Relaxed structures from a DFT study of Sn in place of one Ni atom 3.8 Å below the Si-terminated NiSi2(111) surface

They can include metastable forms, forms that only their symmetry keeps from distorting, and reference structures, such as a clean host or a free molecule. Many lattices were held, and may come from another functional. Learned potentials proposed many of the starting structures, and made any amorphous part.

A slab (15 Ni, 32 Si and 1 Sn atoms), relaxed in rev-vdW-DF2 with the first 16 atoms held:
48
Lattice="7.6835 0 0 -3.8417 6.6541 0 0 0 24.5" pbc="T T F"
Si 0 2.218 5.5
Si 3.842 2.218 5.5
Si -1.921 5.545 5.5
Si 1.921 5.545 5.5
Ni 1.921 1.109 6.284
Ni 5.763 1.109 6.284
Ni 0 4.436 6.284
Ni 3.842 4.436 6.284
Si 0 0 7.068
Si 3.842 0 7.068
Si -1.921 3.327 7.068
Si 1.921 3.327 7.068
Si 1.921 1.109 8.637
Si 5.763 1.109 8.637
Si 0 4.436 8.637
Si 3.842 4.436 8.637
Ni 0 0 9.436
Ni 3.842 0.005 9.413
Ni 1.925 3.324 9.413
Ni 5.758 3.324 9.413
Si 0 2.229 10.221
Si 3.841 2.218 10.211
Si -1.912 5.54 10.221
Si 1.912 5.54 10.221
Si -0.001 0.001 11.804
Si 3.841 0.002 11.779
Si 1.923 3.326 11.779
Si 5.761 3.327 11.779
Ni 3.842 2.218 12.544
Ni 0 2.239 12.561
Ni -1.904 5.535 12.561
Ni 1.903 5.535 12.561
Si 1.918 1.109 13.328
Si 5.764 1.108 13.327
Si 3.841 4.438 13.328
Si -0.001 4.437 13.478
Si 3.84 2.219 14.987
Si -0.001 2.308 14.959
Si -1.846 5.502 14.959
Si 1.842 5.502 14.959
Ni 1.916 1.109 15.624
Ni 5.764 1.108 15.624
Ni 3.84 4.44 15.624
Si -0.001 0.001 16.37
Si -1.854 3.367 16.391
Si 1.851 3.368 16.393
Si -0.002 6.577 16.392
Sn -0.005 4.439 18.153

A slab (15 Ni, 32 Si and 1 Sn atoms), relaxed in rev-vdW-DF2 with the first 16 atoms held:
48
Lattice="7.6835 0 0 -3.8417 6.6541 0 0 0 24.5" pbc="T T F"
Si 0 2.218 5.5
Si 3.842 2.218 5.5
Si -1.921 5.545 5.5
Si 1.921 5.545 5.5
Ni 1.921 1.109 6.284
Ni 5.763 1.109 6.284
Ni 0 4.436 6.284
Ni 3.842 4.436 6.284
Si 0 0 7.068
Si 3.842 0 7.068
Si -1.921 3.327 7.068
Si 1.921 3.327 7.068
Si 1.921 1.109 8.637
Si 5.763 1.109 8.637
Si 0 4.436 8.637
Si 3.842 4.436 8.637
Ni 3.863 0.012 9.434
Ni 7.661 0.013 9.433
Ni 5.763 3.302 9.434
Ni 1.921 3.327 9.464
Si -1.922 5.545 10.11
Si 0.02 2.229 10.296
Si 3.823 2.229 10.296
Si 1.922 5.523 10.296
Si 4.025 0.103 11.777
Si 7.508 0.103 11.777
Si 5.766 3.119 11.778
Si 1.923 3.327 11.84
Ni 0.016 2.224 12.738
Ni 3.832 2.224 12.738
Ni 1.925 5.531 12.737
Sn -1.915 5.544 12.864
Si 5.766 1.109 13.554
Si 1.925 1.373 13.735
Si 0.235 4.303 13.735
Si 3.617 4.303 13.732
Si -0.004 2.213 15.235
Si 3.858 2.213 15.233
Si 1.928 5.558 15.233
Si -1.913 5.546 15.654
Ni 5.769 1.11 15.865
Ni 1.928 1.145 16.041
Ni 0.038 4.42 16.04
Ni 3.818 4.42 16.037
Si 3.901 0.031 16.761
Si 7.638 0.03 16.761
Si 1.928 3.328 16.752
Si 5.769 3.268 16.761

A slab (15 Ni, 32 Si and 1 Sn atoms), relaxed in rev-vdW-DF2 with the first 16 atoms held:
48
Lattice="7.6835 0 0 -3.8417 6.6541 0 0 0 24.5" pbc="T T F"
Si 0 2.218 5.5
Si 3.842 2.218 5.5
Si -1.921 5.545 5.5
Si 1.921 5.545 5.5
Ni 1.921 1.109 6.284
Ni 5.763 1.109 6.284
Ni 0 4.436 6.284
Ni 3.842 4.436 6.284
Si 0 0 7.068
Si 3.842 0 7.068
Si -1.921 3.327 7.068
Si 1.921 3.327 7.068
Si 1.921 1.109 8.637
Si 5.763 1.109 8.637
Si 0 4.436 8.637
Si 3.842 4.436 8.637
Ni -1.922 3.335 9.412
Ni 1.92 3.327 9.41
Ni -0.006 6.65 9.412
Ni -3.834 6.65 9.403
Si -0.026 2.215 10.208
Si 3.853 2.197 10.215
Si 1.937 5.568 10.21
Si -1.921 5.545 10.36
Si 1.921 3.326 11.741
Si 0.137 0.061 11.776
Si 5.64 3.404 11.787
Si -0.005 6.512 11.785
Ni 3.76 2.033 12.565
Ni -0.127 2.366 12.552
Ni 2.13 5.578 12.552
Si 1.768 1.215 13.284
Si 3.82 4.253 13.285
Si 0.18 4.503 13.258
Si 5.754 1.111 13.405
Sn -1.912 5.538 14.511
Si -0.03 2.226 14.963
Si 3.819 2.199 14.983
Si 1.952 5.566 14.96
Ni 0.077 4.42 15.615
Ni 1.882 1.144 15.664
Ni 3.812 4.407 15.663
Ni 5.733 1.127 15.77
Si 3.866 0.017 16.525
Si 7.585 0.039 16.539
Si -1.895 3.3 16.527
Si 1.922 3.322 16.456
Si -1.999 5.594 17.487
